Relaxed structures from a DFT study of gaseous Co(PF3)3; name: tris(trifluorophosphine)cobalt

They can include metastable forms and fragments. An ion may have rearranged or come apart. Learned potentials proposed many of the starting structures.

The neutral form of Co(PF3)3 (1 Co, 9 F and 3 P atoms, doublet), relaxed in ωB97X-D3(BJ):
13
pbc="F F F"
Co -0.041 -0.121 -0.013
F -2.573 -2.102 0.52
P -2.039 -0.78 -0.133
F -2.667 -1.01 -1.55
F -3.111 0.188 0.472
F 0.68 2.9 -0.18
P 0.516 1.617 -1.062
F -0.348 2.256 -2.205
F 1.881 1.658 -1.83
F 2.859 -1.272 0.483
P 1.487 -0.956 1.172
F 1.366 -2.306 1.963
F 1.991 -0.074 2.363

The cation of Co(PF3)3 (1 Co, 9 F and 3 P atoms, charge +1, triplet), relaxed in ωB97X-D3(BJ):
13
pbc="F F F"
Co -1.162 -0.122 -0.134
F 0.002 -2.352 1.98
P -0.011 -1.97 0.487
F -0.341 -3.321 -0.173
F 1.5 -1.847 0.195
F 1.416 1.033 -1.604
P -0.001 0.536 -1.961
F -0.529 1.703 -2.815
F 0.312 -0.517 -3.042
F -1.186 1.409 2.788
P -0.488 1.384 1.416
F 0.987 1.187 1.823
F -0.499 2.878 1.039

The anion of Co(PF3)3 (1 Co, 9 F and 3 P atoms, charge -1, singlet), relaxed in ωB97X-D3(BJ):
13
pbc="F F F"
Co 0.117 -0.555 -0.484
F -2.883 -1.639 -0.592
P -1.811 -0.605 0.023
F -2.749 0.673 -0.167
F -2.274 -0.837 1.535
F -0.458 2.354 -1.487
P 0.587 1.148 -1.409
F 1.021 1.258 -2.956
F 1.774 2.082 -0.887
F 2.422 0.166 1.518
P 1.299 -0.886 1.088
F 2.262 -2.166 1.255
F 0.695 -0.994 2.563
